Relaxed crystal structures

LiInTiS4 (Imma), relaxed in r2SCAN:
{"group": "Imma", "cell": {"a": 7.507, "b": 7.143, "c": 10.718}, "sites": [["Ti", "4a", 0, 0, 0], ["In", "4d", 0.25, 0.25, 0.75], ["Li", "4e", 0, 0.25, 0.3757], ["S", "8h", 0, -0.0045, 0.2306], ["S", "8i", 0.2236, 0.25, 0.002]]}

InZrTaN4 (Imma), relaxed in r2SCAN:
{"group": "Imma", "cell": {"a": 6.447, "b": 6.326, "c": 9.07}, "sites": [["Ta", "4a", 0, 0, 0], ["Zr", "4d", 0.25, 0.25, 0.75], ["In", "4e", 0, 0.25, 0.3722], ["N", "8h", 0, -0.0186, 0.2292], ["N", "8i", 0.2182, 0.25, -0.0067]]}

InHfTaN4 (Ima2), relaxed in r2SCAN:
{"group": "Ima2", "cell": {"a": 6.433, "b": 9.004, "c": 6.349}, "sites": [["In", "4b", 0.25, 0.1203, 0], ["Hf", "4a", 0, 0, 0.5008], ["Ta", "4b", 0.25, 0.7521, 0.2284], ["N", "4b", 0.25, 0.5167, 0.7752], ["N", "4b", 0.25, 0.5229, 0.2324], ["N", "8c", 0.0279, 0.7427, 0.0096]]}

InZrTaN4 (Ima2), relaxed in r2SCAN:
{"group": "Ima2", "cell": {"a": 6.474, "b": 9.044, "c": 6.356}, "sites": [["In", "4b", 0.25, 0.1204, 0], ["Zr", "4a", 0, 0, 0.5], ["Ta", "4b", 0.25, 0.7516, 0.2284], ["N", "4b", 0.25, 0.5173, 0.7738], ["N", "4b", 0.25, 0.5244, 0.2341], ["N", "8c", 0.0287, 0.7439, 0.0109]]}

InHfNbN4 (Ima2), relaxed in r2SCAN:
{"group": "Ima2", "cell": {"a": 6.456, "b": 8.981, "c": 6.381}, "sites": [["In", "4b", 0.25, 0.1189, 0], ["Hf", "4a", 0, 0, 0.5021], ["Nb", "4b", 0.25, 0.7539, 0.2196], ["N", "4b", 0.25, 0.5151, 0.778], ["N", "4b", 0.25, 0.5236, 0.2324], ["N", "8c", 0.0253, 0.7429, 0.0124]]}

InTiTaN4 (Ima2), relaxed in r2SCAN:
{"group": "Ima2", "cell": {"a": 6.273, "b": 8.815, "c": 6.213}, "sites": [["In", "4b", 0.25, 0.1278, 0], ["Ti", "4b", 0.25, 0.7431, 0.2371], ["Ta", "4a", 0, 0, 0.4951], ["N", "4b", 0.25, 0.5083, 0.7825], ["N", "4b", 0.25, 0.5163, 0.2273], ["N", "8c", 0.028, 0.7345, 0.0135]]}

InTiNbN4 (Ima2), relaxed in r2SCAN:
{"group": "Ima2", "cell": {"a": 6.229, "b": 8.876, "c": 6.262}, "sites": [["In", "4b", 0.25, 0.1264, 0], ["Ti", "4a", 0, 0, 0.4753], ["Nb", "4b", 0.25, 0.731, 0.2347], ["N", "4b", 0.25, 0.5074, 0.7813], ["N", "4b", 0.25, 0.5142, 0.2255], ["N", "8c", 0.0262, 0.7337, 0.0039]]}

InTiNbN4 (Ima2), relaxed in PBEsol:
{"group": "Ima2", "cell": {"a": 6.197, "b": 8.799, "c": 6.241}, "sites": [["In", "4b", 0.25, 0.1239, 0], ["Ti", "4a", 0, 0, 0.482], ["Nb", "4b", 0.25, 0.7368, 0.2334], ["N", "4b", 0.25, 0.5096, 0.7824], ["N", "4b", 0.25, 0.515, 0.2239], ["N", "8c", 0.0253, 0.7346, 0.0043]]}

InTiNbN4 (Cmc21), relaxed in r2SCAN:
{"group": "Cmc2_1", "cell": {"a": 3.021, "b": 9.855, "c": 10.507}, "sites": [["In", "4a", 0, 0.3795, 0.25], ["Ti", "4a", 0, 0.1356, 0.0807], ["Nb", "4a", 0, 0.1254, 0.4289], ["N", "4a", 0, 0.0421, 0.2563], ["N", "4a", 0, 0.4969, 0.0081], ["N", "4a", 0, 0.7596, 0.1194], ["N", "4a", 0, 0.7662, 0.3958]]}
